Relaxed structures from a DFT study of SiH2 adsorbed on bare Ir(111)

They can include metastable forms and reference structures, such as a clean host or a free molecule. Learned potentials proposed many of the starting structures, and made any amorphous part.

A slab (H2Ir64Si), relaxed in r2SCAN+rVV10 with the first 32 atoms held:
67
Lattice="10.8437 0 0 -5.4218 9.3909 0 0 0 24" pbc="T T F"
Ir 0 1.565 5
Ir 2.711 1.565 5
Ir 5.422 1.565 5
Ir 8.133 1.565 5
Ir -1.355 3.913 5
Ir 1.355 3.913 5
Ir 4.066 3.913 5
Ir 6.777 3.913 5
Ir -2.711 6.261 5
Ir 0 6.261 5
Ir 2.711 6.261 5
Ir 5.422 6.261 5
Ir -4.066 8.608 5
Ir -1.355 8.608 5
Ir 1.355 8.608 5
Ir 4.066 8.608 5
Ir 1.355 0.783 7.213
Ir 4.066 0.783 7.213
Ir 6.777 0.783 7.213
Ir 9.488 0.783 7.213
Ir 0 3.13 7.213
Ir 2.711 3.13 7.213
Ir 5.422 3.13 7.213
Ir 8.133 3.13 7.213
Ir -1.355 5.478 7.213
Ir 1.355 5.478 7.213
Ir 4.066 5.478 7.213
Ir 6.777 5.478 7.213
Ir -2.711 7.826 7.213
Ir 0 7.826 7.213
Ir 2.711 7.826 7.213
Ir 5.422 7.826 7.213
Ir 1.367 2.345 9.398
Ir 4.074 2.34 9.386
Ir 6.779 2.345 9.391
Ir -1.348 2.359 9.392
Ir -2.694 4.703 9.393
Ir 0.002 4.702 9.39
Ir 2.717 4.694 9.384
Ir 5.43 4.695 9.386
Ir -4.049 7.049 9.389
Ir -1.35 7.041 9.417
Ir 1.35 7.046 9.387
Ir 4.072 7.039 9.395
Ir -5.407 9.384 9.392
Ir -2.692 9.374 9.41
Ir -0.008 9.372 9.411
Ir 2.706 9.382 9.392
Ir -0.001 1.567 11.562
Ir 2.704 1.596 11.56
Ir 5.442 1.589 11.558
Ir 8.139 1.565 11.561
Ir -1.351 3.886 11.563
Ir 1.369 3.909 11.561
Ir 4.075 3.915 11.557
Ir 6.779 3.908 11.56
Ir -2.783 6.223 11.632
Ir 0.086 6.218 11.639
Ir 2.727 6.258 11.564
Ir 5.415 6.255 11.561
Ir -4.104 8.622 11.563
Ir 1.394 8.618 11.562
Ir 4.067 8.612 11.561
Ir -1.353 8.686 11.755
Si -1.353 6.91 13.299
H -1.371 9.155 13.28
H -1.354 6.931 14.781

A slab (H2Ir64Si), relaxed in r2SCAN+rVV10 with the first 32 atoms held:
67
Lattice="10.8437 0 0 -5.4218 9.3909 0 0 0 24" pbc="T T F"
Ir 0 1.565 5
Ir 2.711 1.565 5
Ir 5.422 1.565 5
Ir 8.133 1.565 5
Ir -1.355 3.913 5
Ir 1.355 3.913 5
Ir 4.066 3.913 5
Ir 6.777 3.913 5
Ir -2.711 6.261 5
Ir 0 6.261 5
Ir 2.711 6.261 5
Ir 5.422 6.261 5
Ir -4.066 8.608 5
Ir -1.355 8.608 5
Ir 1.355 8.608 5
Ir 4.066 8.608 5
Ir 1.355 0.783 7.213
Ir 4.066 0.783 7.213
Ir 6.777 0.783 7.213
Ir 9.488 0.783 7.213
Ir 0 3.13 7.213
Ir 2.711 3.13 7.213
Ir 5.422 3.13 7.213
Ir 8.133 3.13 7.213
Ir -1.355 5.478 7.213
Ir 1.355 5.478 7.213
Ir 4.066 5.478 7.213
Ir 6.777 5.478 7.213
Ir -2.711 7.826 7.213
Ir 0 7.826 7.213
Ir 2.711 7.826 7.213
Ir 5.422 7.826 7.213
Ir -1.353 2.346 9.391
Ir 1.363 2.344 9.396
Ir 4.075 2.336 9.393
Ir 6.775 2.337 9.39
Ir -2.703 4.703 9.39
Ir 0.005 4.691 9.371
Ir 2.711 4.701 9.393
Ir 5.424 4.694 9.385
Ir -4.052 7.041 9.393
Ir 1.348 7.048 9.407
Ir 4.062 7.039 9.393
Ir -1.338 7.052 9.419
Ir -5.414 9.386 9.396
Ir -2.698 9.383 9.395
Ir 0.001 9.372 9.419
Ir 2.717 9.389 9.371
Ir -0.009 1.571 11.562
Ir 2.698 1.591 11.559
Ir 5.423 1.606 11.566
Ir 8.135 1.564 11.556
Ir -1.353 3.912 11.556
Ir 1.348 3.913 11.556
Ir 4.067 3.914 11.559
Ir 6.78 3.911 11.56
Ir -2.746 6.239 11.566
Ir -0.004 6.201 11.64
Ir 2.74 6.245 11.577
Ir 5.421 6.258 11.559
Ir -4.096 8.607 11.559
Ir 1.405 8.642 11.64
Ir 4.062 8.614 11.556
Ir -1.422 8.647 11.788
Si 0.11 7.763 13.334
H -1.865 8.904 13.296
H 0.093 7.772 14.814

A slab (H2Ir64Si), relaxed in r2SCAN+rVV10 with the first 32 atoms held:
67
Lattice="10.8437 0 0 -5.4218 9.3909 0 0 0 24" pbc="T T F"
Ir 0 1.565 5
Ir 2.711 1.565 5
Ir 5.422 1.565 5
Ir 8.133 1.565 5
Ir -1.355 3.913 5
Ir 1.355 3.913 5
Ir 4.066 3.913 5
Ir 6.777 3.913 5
Ir -2.711 6.261 5
Ir 0 6.261 5
Ir 2.711 6.261 5
Ir 5.422 6.261 5
Ir -4.066 8.608 5
Ir -1.355 8.608 5
Ir 1.355 8.608 5
Ir 4.066 8.608 5
Ir 1.355 0.783 7.213
Ir 4.066 0.783 7.213
Ir 6.777 0.783 7.213
Ir 9.488 0.783 7.213
Ir 0 3.13 7.213
Ir 2.711 3.13 7.213
Ir 5.422 3.13 7.213
Ir 8.133 3.13 7.213
Ir -1.355 5.478 7.213
Ir 1.355 5.478 7.213
Ir 4.066 5.478 7.213
Ir 6.777 5.478 7.213
Ir -2.711 7.826 7.213
Ir 0 7.826 7.213
Ir 2.711 7.826 7.213
Ir 5.422 7.826 7.213
Ir 1.366 2.345 9.397
Ir 4.074 2.34 9.386
Ir 6.778 2.346 9.391
Ir -1.348 2.359 9.391
Ir -2.694 4.704 9.393
Ir 0.001 4.703 9.39
Ir 2.717 4.694 9.384
Ir 5.43 4.695 9.386
Ir -4.05 7.049 9.389
Ir -1.351 7.042 9.416
Ir 1.349 7.046 9.386
Ir 4.071 7.039 9.395
Ir -5.407 9.384 9.392
Ir -2.692 9.374 9.41
Ir -0.008 9.372 9.411
Ir 2.706 9.382 9.392
Ir -0.002 1.567 11.562
Ir 2.704 1.596 11.56
Ir 5.44 1.589 11.558
Ir 8.138 1.566 11.561
Ir -1.351 3.886 11.563
Ir 1.368 3.91 11.561
Ir 4.074 3.916 11.557
Ir 6.778 3.908 11.56
Ir -2.783 6.223 11.632
Ir 0.084 6.218 11.639
Ir 2.726 6.258 11.564
Ir 5.414 6.255 11.561
Ir -4.105 8.622 11.562
Ir 1.393 8.618 11.562
Ir 4.066 8.613 11.561
Ir -1.353 8.687 11.756
Si -1.354 6.912 13.299
H -1.37 9.144 13.284
H -1.355 6.931 14.781

A slab (H2Ir64Si), relaxed in r2SCAN+rVV10 with the first 32 atoms held:
67
Lattice="10.8437 0 0 -5.4218 9.3909 0 0 0 24" pbc="T T F"
Ir 0 1.565 5
Ir 2.711 1.565 5
Ir 5.422 1.565 5
Ir 8.133 1.565 5
Ir -1.355 3.913 5
Ir 1.355 3.913 5
Ir 4.066 3.913 5
Ir 6.777 3.913 5
Ir -2.711 6.261 5
Ir 0 6.261 5
Ir 2.711 6.261 5
Ir 5.422 6.261 5
Ir -4.066 8.608 5
Ir -1.355 8.608 5
Ir 1.355 8.608 5
Ir 4.066 8.608 5
Ir 1.355 0.783 7.213
Ir 4.066 0.783 7.213
Ir 6.777 0.783 7.213
Ir 9.488 0.783 7.213
Ir 0 3.13 7.213
Ir 2.711 3.13 7.213
Ir 5.422 3.13 7.213
Ir 8.133 3.13 7.213
Ir -1.355 5.478 7.213
Ir 1.355 5.478 7.213
Ir 4.066 5.478 7.213
Ir 6.777 5.478 7.213
Ir -2.711 7.826 7.213
Ir 0 7.826 7.213
Ir 2.711 7.826 7.213
Ir 5.422 7.826 7.213
Ir 1.362 2.346 9.395
Ir 4.071 2.341 9.386
Ir 6.78 2.348 9.391
Ir -1.35 2.357 9.392
Ir -2.699 4.712 9.411
Ir -0.005 4.699 9.386
Ir 2.715 4.691 9.384
Ir 5.432 4.693 9.386
Ir -4.043 7.035 9.41
Ir -1.352 7.04 9.417
Ir 1.35 7.038 9.39
Ir 4.074 7.035 9.397
Ir -5.408 9.381 9.392
Ir -2.708 9.373 9.389
Ir 0.001 9.372 9.393
Ir 2.705 9.379 9.391
Ir -0.003 1.563 11.561
Ir 2.712 1.574 11.561
Ir 5.426 1.567 11.56
Ir 8.135 1.56 11.561
Ir -1.345 3.875 11.562
Ir 1.365 3.901 11.564
Ir 4.068 3.905 11.557
Ir 6.766 3.885 11.558
Ir 0.079 6.209 11.639
Ir 2.72 6.252 11.561
Ir 5.392 6.252 11.56
Ir -4.097 8.635 11.563
Ir 1.38 8.618 11.563
Ir 4.064 8.609 11.561
Ir -1.359 8.69 11.632
Ir -2.778 6.219 11.758
H -3.182 6.006 13.287
Si -1.241 7.107 13.3
H -1.257 7.096 14.781

A slab (H2Ir64Si), relaxed in r2SCAN+rVV10 with the first 32 atoms held:
67
Lattice="10.8437 0 0 -5.4218 9.3909 0 0 0 24" pbc="T T F"
Ir 0 1.565 5
Ir 2.711 1.565 5
Ir 5.422 1.565 5
Ir 8.133 1.565 5
Ir -1.355 3.913 5
Ir 1.355 3.913 5
Ir 4.066 3.913 5
Ir 6.777 3.913 5
Ir -2.711 6.261 5
Ir 0 6.261 5
Ir 2.711 6.261 5
Ir 5.422 6.261 5
Ir -4.066 8.608 5
Ir -1.355 8.608 5
Ir 1.355 8.608 5
Ir 4.066 8.608 5
Ir 1.355 0.783 7.213
Ir 4.066 0.783 7.213
Ir 6.777 0.783 7.213
Ir 9.488 0.783 7.213
Ir 0 3.13 7.213
Ir 2.711 3.13 7.213
Ir 5.422 3.13 7.213
Ir 8.133 3.13 7.213
Ir -1.355 5.478 7.213
Ir 1.355 5.478 7.213
Ir 4.066 5.478 7.213
Ir 6.777 5.478 7.213
Ir -2.711 7.826 7.213
Ir 0 7.826 7.213
Ir 2.711 7.826 7.213
Ir 5.422 7.826 7.213
Ir -1.338 2.337 9.393
Ir 1.366 2.333 9.393
Ir 4.074 2.328 9.391
Ir 6.776 2.337 9.392
Ir -2.703 4.702 9.391
Ir 0.009 4.697 9.397
Ir 2.719 4.689 9.385
Ir 5.427 4.692 9.39
Ir -4.045 7.046 9.39
Ir 1.359 7.041 9.385
Ir 4.076 7.039 9.385
Ir -1.353 7.058 9.408
Ir -5.404 9.389 9.392
Ir -2.706 9.388 9.416
Ir -0.012 9.38 9.408
Ir 2.713 9.382 9.397
Ir -0.024 1.579 11.564
Ir 2.72 1.647 11.634
Ir 5.453 1.584 11.56
Ir 8.136 1.565 11.562
Ir -1.354 3.909 11.562
Ir 1.364 3.919 11.559
Ir 4.078 3.918 11.562
Ir 6.784 3.908 11.562
Ir -2.712 6.223 11.56
Ir 0.023 6.229 11.561
Ir 5.423 6.248 11.562
Ir 2.723 6.253 11.558
Ir -4.134 8.559 11.635
Ir 1.394 8.604 11.561
Ir 4.066 8.598 11.559
Ir -1.275 8.561 11.761
Si 2.602 0.063 13.301
H -0.877 8.329 13.289
H 2.627 0.05 14.783

A slab (H2Ir64Si), relaxed in rev-vdW-DF2 with the first 32 atoms held:
67
Lattice="10.9141 0 0 -5.4571 9.4519 0 0 0 24.156" pbc="T T F"
Ir 0 1.575 5.033
Ir 2.729 1.575 5.033
Ir 5.457 1.575 5.033
Ir 8.186 1.575 5.033
Ir -1.364 3.938 5.033
Ir 1.364 3.938 5.033
Ir 4.092 3.938 5.033
Ir 6.821 3.938 5.033
Ir -2.729 6.302 5.033
Ir 0 6.302 5.033
Ir 2.729 6.302 5.033
Ir 5.457 6.302 5.033
Ir -4.092 8.664 5.033
Ir -1.364 8.664 5.033
Ir 1.364 8.664 5.033
Ir 4.092 8.664 5.033
Ir 1.364 0.788 7.26
Ir 4.092 0.788 7.26
Ir 6.821 0.788 7.26
Ir 9.55 0.788 7.26
Ir 0 3.15 7.26
Ir 2.729 3.15 7.26
Ir 5.457 3.15 7.26
Ir 8.186 3.15 7.26
Ir -1.364 5.514 7.26
Ir 1.364 5.514 7.26
Ir 4.092 5.514 7.26
Ir 6.821 5.514 7.26
Ir -2.729 7.877 7.26
Ir 0 7.877 7.26
Ir 2.729 7.877 7.26
Ir 5.457 7.877 7.26
Ir 2.736 4.721 9.446
Ir 1.368 7.087 9.447
Ir 4.101 7.085 9.446
Ir 1.374 2.349 9.454
Ir 4.101 2.344 9.453
Ir -1.348 2.354 9.452
Ir 6.82 2.353 9.451
Ir -2.72 4.732 9.451
Ir 0.007 4.728 9.457
Ir 5.463 4.723 9.451
Ir -4.073 7.092 9.452
Ir -1.362 7.105 9.47
Ir -2.724 9.449 9.476
Ir -0.013 9.442 9.47
Ir 2.73 9.445 9.457
Ir -5.44 9.45 9.454
Ir -0.024 1.589 11.64
Ir 5.488 1.595 11.637
Ir 8.189 1.576 11.637
Ir -1.363 3.935 11.637
Ir 1.371 3.945 11.634
Ir 4.104 3.944 11.637
Ir 6.828 3.935 11.637
Ir -2.73 6.264 11.636
Ir 0.023 6.269 11.638
Ir 2.741 6.294 11.634
Ir 5.457 6.288 11.637
Ir 1.404 8.661 11.638
Ir 4.091 8.655 11.634
Ir 2.736 1.663 11.707
Ir -4.165 8.614 11.707
Ir -1.282 8.617 11.828
Si 2.625 0.06 13.38
H -0.85 8.367 13.357
H 2.651 0.044 14.871

A slab (H2Ir64Si), relaxed in vdW-DF2 with the first 32 atoms held:
67
Lattice="11.2731 0 0 -5.6365 9.7628 0 0 0 24.9504" pbc="T T F"
Ir 0 1.627 5.198
Ir 2.818 1.627 5.198
Ir 5.637 1.627 5.198
Ir 8.455 1.627 5.198
Ir -1.409 4.068 5.198
Ir 1.409 4.068 5.198
Ir 4.227 4.068 5.198
Ir 7.045 4.068 5.198
Ir -2.818 6.509 5.198
Ir 0 6.509 5.198
Ir 2.818 6.509 5.198
Ir 5.637 6.509 5.198
Ir -4.227 8.949 5.198
Ir -1.409 8.949 5.198
Ir 1.409 8.949 5.198
Ir 4.227 8.949 5.198
Ir 1.409 0.814 7.499
Ir 4.227 0.814 7.499
Ir 7.045 0.814 7.499
Ir 9.864 0.814 7.499
Ir 0 3.254 7.499
Ir 2.818 3.254 7.499
Ir 5.637 3.254 7.499
Ir 8.455 3.254 7.499
Ir -1.409 5.695 7.499
Ir 1.409 5.695 7.499
Ir 4.227 5.695 7.499
Ir 7.045 5.695 7.499
Ir -2.818 8.136 7.499
Ir 0 8.136 7.499
Ir 2.818 8.136 7.499
Ir 5.637 8.136 7.499
Ir 0.021 0 9.76
Ir -1.395 2.432 9.755
Ir 1.42 2.422 9.76
Ir 4.233 2.417 9.758
Ir 7.039 2.43 9.756
Ir -2.812 4.893 9.755
Ir 0.005 4.887 9.764
Ir 2.824 4.877 9.75
Ir 5.64 4.879 9.756
Ir -4.204 7.329 9.758
Ir -1.41 7.347 9.782
Ir 1.407 7.323 9.752
Ir 4.235 7.319 9.75
Ir -2.815 9.761 9.786
Ir -0.022 9.751 9.782
Ir 2.816 9.756 9.764
Ir -0.035 1.647 12.017
Ir 8.455 1.631 12.016
Ir 5.669 1.653 12.016
Ir -1.412 4.066 12.016
Ir 1.416 4.075 12.015
Ir 4.237 4.075 12.019
Ir 7.052 4.064 12.017
Ir -2.824 6.468 12.016
Ir 0.022 6.47 12.018
Ir 2.829 6.502 12.014
Ir 5.635 6.497 12.018
Ir 1.453 8.95 12.018
Ir 4.225 8.94 12.015
Ir 2.823 1.736 12.115
Ir -4.319 8.891 12.115
Ir -1.306 8.89 12.291
Si 2.696 0.071 13.776
H -0.863 8.633 13.818
H 2.688 0.075 15.258

A slab (H2Ir64Si), relaxed in RPBE with the first 32 atoms held:
67
Lattice="10.9911 0 0 -5.4956 9.5186 0 0 0 24.3264" pbc="T T F"
Ir 0 1.586 5.068
Ir 2.748 1.586 5.068
Ir 5.496 1.586 5.068
Ir 8.244 1.586 5.068
Ir -1.373 3.966 5.068
Ir 1.373 3.966 5.068
Ir 4.121 3.966 5.068
Ir 6.869 3.966 5.068
Ir -2.748 6.346 5.068
Ir 0 6.346 5.068
Ir 2.748 6.346 5.068
Ir 5.496 6.346 5.068
Ir -4.121 8.725 5.068
Ir -1.373 8.725 5.068
Ir 1.373 8.725 5.068
Ir 4.121 8.725 5.068
Ir 1.373 0.794 7.311
Ir 4.121 0.794 7.311
Ir 6.869 0.794 7.311
Ir 9.617 0.794 7.311
Ir 0 3.173 7.311
Ir 2.748 3.173 7.311
Ir 5.496 3.173 7.311
Ir 8.244 3.173 7.311
Ir -1.373 5.553 7.311
Ir 1.373 5.553 7.311
Ir 4.121 5.553 7.311
Ir 6.869 5.553 7.311
Ir -2.748 7.932 7.311
Ir 0 7.932 7.311
Ir 2.748 7.932 7.311
Ir 5.496 7.932 7.311
Ir -1.357 2.37 9.516
Ir 1.384 2.365 9.518
Ir 4.129 2.36 9.517
Ir 6.867 2.369 9.515
Ir -2.74 4.767 9.515
Ir 0.007 4.762 9.521
Ir 2.755 4.754 9.509
Ir 5.501 4.756 9.514
Ir -4.101 7.143 9.516
Ir 1.376 7.138 9.51
Ir 4.13 7.135 9.509
Ir -1.372 7.156 9.534
Ir -5.478 9.517 9.518
Ir -2.744 9.516 9.539
Ir -0.014 9.508 9.534
Ir 2.749 9.511 9.521
Ir -0.026 1.601 11.719
Ir 5.528 1.608 11.715
Ir 8.246 1.588 11.715
Ir -1.374 3.963 11.715
Ir 1.381 3.973 11.713
Ir 4.132 3.973 11.715
Ir 6.876 3.962 11.715
Ir -2.75 6.307 11.714
Ir 0.023 6.314 11.716
Ir 2.76 6.339 11.712
Ir 5.495 6.333 11.715
Ir 1.413 8.722 11.716
Ir 4.119 8.716 11.712
Ir 2.755 1.677 11.794
Ir -4.197 8.674 11.794
Ir -1.289 8.677 11.925
Si 2.641 0.061 13.468
H -0.898 8.45 13.466
H 2.659 0.051 14.964
